Relaxed crystal structures

Ag2MgSiS4 (I-4), relaxed in r2SCAN:
{"group": "I-4", "cell": {"a": 5.71, "c": 10.615}, "sites": [["Ag", "2a", 0, 0, 0], ["Ag", "2c", 0, 0.5, 0.25], ["Mg", "2d", 0, 0.5, 0.75], ["Si", "2b", 0, 0, 0.5], ["S", "8g", 0.2916, 0.2758, 0.1152]]}

Ag3SiH2I3 (P21/m), relaxed in r2SCAN:
{"group": "P2_1/m", "cell": {"a": 11.761, "b": 4.255, "c": 11.475, "beta": 117.81}, "sites": [["Ag", "2e", 0.3725, 0.25, 0.0566], ["Ag", "2e", 0.9189, 0.25, 0.3338], ["Ag", "2e", 0.6687, 0.25, 0.5995], ["I", "2e", 0.4426, 0.25, 0.3229], ["I", "2e", 0.6762, 0.25, 0.1226], ["I", "2e", 0.8973, 0.25, 0.5861], ["Si", "2e", 0.0552, 0.25, 0.0366], ["H", "2e", 0.1186, 0.25, 0.1829], ["H", "2e", 0.1609, 0.25, -0.002]]}

AgSi2H2Br (P21/m), relaxed in r2SCAN:
{"group": "P2_1/m", "cell": {"a": 6.705, "b": 3.961, "c": 9.33, "beta": 101.13}, "sites": [["Ag", "2e", 0.0922, 0.25, 0.3981], ["Br", "2e", 0.7065, 0.25, 0.4405], ["Si", "2e", 0.0944, 0.25, 0.0354], ["Si", "2e", 0.4098, 0.25, 0.9604], ["H", "2e", 0.1406, 0.25, 0.2027], ["H", "2e", 0.3624, 0.25, 0.7983]]}

Ag3Si8H8I3 (P321), relaxed in r2SCAN:
{"group": "P321", "cell": {"a": 7.827, "c": 9.706}, "sites": [["Ag", "1b", 0, 0, 0.5], ["Ag", "2d", "1/3", "2/3", 0.3915], ["I", "3f", 0.3458, 0, 0.5], ["Si", "2d", "1/3", "2/3", 0.0338], ["Si", "6g", 0.8335, 0.1661, 0.0364], ["H", "2d", "1/3", "2/3", 0.1912], ["H", "6g", 0.8315, 0.1663, 0.1899]]}

Ag3Si4H4I3 (P-1), relaxed in r2SCAN:
{"group": "P-1", "cell": {"a": 7.752, "b": 7.752, "c": 14.25, "alpha": 81.72, "beta": 93.42, "gamma": 120}, "sites": [["Ag", "2i", 0.3353, 0.5157, 0.4454], ["Ag", "2i", 0.0016, 0.8484, 0.4446], ["Ag", "2i", 0.6685, 0.1819, 0.4447], ["I", "2i", 0.3381, 0.8745, 0.3511], ["I", "2i", 0.0057, 0.209, 0.3514], ["I", "2i", 0.6703, 0.5413, 0.3509], ["Si", "2i", 0.333, 0.6592, 0.0272], ["Si", "2i", 0.8301, 0.1584, 0.0248], ["Si", "2i", 0.8338, 0.6597, 0.0239], ["Si", "2i", 0.3334, 0.161, 0.0256], ["H", "2i", 0.3313, 0.6308, 0.133], ["H", "2i", 0.822, 0.1273, 0.1306], ["H", "2i", 0.8306, 0.6281, 0.1296], ["H", "2i", 0.3334, 0.1336, 0.1314]]}

Ag3Si3AsH3I3 (P-1), relaxed in r2SCAN:
{"group": "P-1", "cell": {"a": 7.615, "b": 7.628, "c": 13.586, "alpha": 79.73, "beta": 94.64, "gamma": 119.99}, "sites": [["Ag", "2i", 0.3344, 0.5781, 0.2595], ["Ag", "2i", -0.0171, 0.8339, 0.4533], ["Ag", "2i", 0.6646, 0.1927, 0.4489], ["I", "2i", 0.3279, 0.8934, 0.3409], ["I", "2i", -0.0131, 0.2047, 0.3379], ["I", "2i", 0.6668, 0.5487, 0.3495], ["As", "2i", 0.3327, 0.6449, 0.0646], ["Si", "2i", 0.822, 0.1634, 0.0204], ["Si", "2i", 0.8292, 0.6452, 0.0221], ["Si", "2i", 0.3468, 0.1704, 0.022], ["H", "2i", 0.7957, 0.1413, 0.1299], ["H", "2i", 0.8109, 0.5717, 0.1317], ["H", "2i", 0.3831, 0.1591, 0.1315]]}

Ag2ZnSi4H3I3 (P-1), relaxed in r2SCAN:
{"group": "P-1", "cell": {"a": 7.68, "b": 7.697, "c": 13.067, "alpha": 79.27, "beta": 94.61, "gamma": 120.01}, "sites": [["Zn", "2i", 0.3439, 0.5858, 0.2382], ["Ag", "2i", 0.9774, 0.8467, 0.4392], ["Ag", "2i", 0.6506, 0.1881, 0.433], ["I", "2i", 0.3184, 0.8614, 0.3445], ["I", "2i", 0.0066, 0.2318, 0.34], ["I", "2i", 0.6346, 0.5473, 0.3516], ["Si", "2i", 0.333, 0.6482, 0.0548], ["Si", "2i", 0.8195, 0.1579, 0.018], ["Si", "2i", 0.8347, 0.6499, 0.02], ["Si", "2i", 0.343, 0.1725, 0.0217], ["H", "2i", 0.7894, 0.1267, 0.1328], ["H", "2i", 0.8205, 0.5796, 0.1349], ["H", "2i", 0.3728, 0.16, 0.1366]]}

AgGaSi3H2Br3 (C2/m), relaxed in r2SCAN:
{"group": "C2/m", "cell": {"a": 6.756, "b": 11.689, "c": 11.417, "beta": 100.97}, "sites": [["Ag", "4h", 0, 0.3366, 0.5], ["Ga", "4i", 0.9279, 0, 0.2546], ["Si", "4i", 0.8496, 0, 0.0394], ["Si", "8j", 0.841, 0.3348, 0.028], ["H", "8j", 0.8758, 0.3422, 0.16], ["Br", "4i", 0.6285, 0, 0.3432], ["Br", "8j", 0.1149, 0.1639, 0.3457]]}

AgGaSi3H2Br3 (P-1), relaxed in r2SCAN:
{"group": "P-1", "cell": {"a": 6.793, "b": 6.784, "c": 11.618, "alpha": 100.37, "beta": 86.97, "gamma": 120.15}, "sites": [["Ag", "2i", 0.5439, 0.8143, 0.4274], ["Ga", "2i", 0.1704, 0.0908, 0.2479], ["Si", "2i", 0.1676, 0.015, 0.0377], ["Si", "2i", 0.5053, 0.6791, 0.0294], ["Si", "2i", 0.8346, 0.3389, 0.0257], ["H", "2i", 0.5301, 0.7338, 0.1596], ["H", "2i", 0.841, 0.3683, 0.1553], ["Br", "2i", 0.5219, 0.1536, 0.3379], ["Br", "2i", 0.1496, 0.4174, 0.3488], ["Br", "2i", 0.8945, 0.7793, 0.3393]]}

AgGaSi3H2Cl3 (P-1), relaxed in r2SCAN:
{"group": "P-1", "cell": {"a": 6.719, "b": 6.708, "c": 10.919, "alpha": 99.22, "beta": 88.09, "gamma": 119.96}, "sites": [["Ag", "2i", 0.5342, 0.7792, 0.3776], ["Ga", "2i", 0.181, 0.0857, 0.2616], ["Si", "2i", 0.169, 0.0132, 0.0393], ["Si", "2i", 0.5054, 0.6788, 0.0315], ["Si", "2i", 0.8357, 0.3399, 0.0298], ["H", "2i", 0.5288, 0.7272, 0.1713], ["H", "2i", 0.8416, 0.3705, 0.1673], ["Cl", "2i", 0.5067, 0.1529, 0.3633], ["Cl", "2i", 0.1486, 0.3911, 0.3514], ["Cl", "2i", 0.9152, 0.7862, 0.3477]]}

AgGaSi3H2Cl3 (C2/m), relaxed in r2SCAN:
{"group": "C2/m", "cell": {"a": 6.663, "b": 11.527, "c": 10.895, "beta": 101.4}, "sites": [["Ag", "4h", 0, 0.3357, 0.5], ["Ga", "4i", 0.9294, 0, 0.2657], ["Si", "4i", 0.8497, 0, 0.0411], ["Si", "8j", 0.8422, 0.3347, 0.0311], ["H", "8j", 0.8806, 0.341, 0.1698], ["Cl", "4i", 0.6452, 0, 0.3528], ["Cl", "8j", 0.1101, 0.1563, 0.3547]]}

AgGaSi3H2Br2Cl (P-1), relaxed in r2SCAN:
{"group": "P-1", "cell": {"a": 6.807, "b": 6.767, "c": 11.245, "alpha": 99.44, "beta": 86.63, "gamma": 120.13}, "sites": [["Ag", "2i", 0.5296, 0.7761, 0.3789], ["Ga", "2i", 0.1657, 0.0785, 0.2542], ["Si", "2i", 0.1666, 0.0123, 0.0378], ["Si", "2i", 0.5046, 0.678, 0.0309], ["Si", "2i", 0.8328, 0.3387, 0.0268], ["H", "2i", 0.5255, 0.7245, 0.1661], ["H", "2i", 0.8295, 0.3658, 0.1602], ["Br", "2i", 0.5064, 0.1578, 0.3594], ["Br", "2i", 0.1233, 0.3953, 0.3509], ["Cl", "2i", 0.901, 0.7792, 0.3391]]}

AgGaSi3H2Br2Cl (C2/m), relaxed in r2SCAN:
{"group": "C2/m", "cell": {"a": 6.711, "b": 11.639, "c": 11.348, "beta": 102.51}, "sites": [["Ag", "4h", 0, 0.3641, 0.5], ["Ga", "4i", 0.9346, 0, 0.2568], ["Si", "4i", 0.8512, 0, 0.0396], ["Si", "8j", 0.8426, 0.3347, 0.0291], ["H", "8j", 0.8843, 0.3413, 0.1627], ["Cl", "4i", 0.6499, 0, 0.3345], ["Br", "8j", 0.1244, 0.164, 0.3531]]}
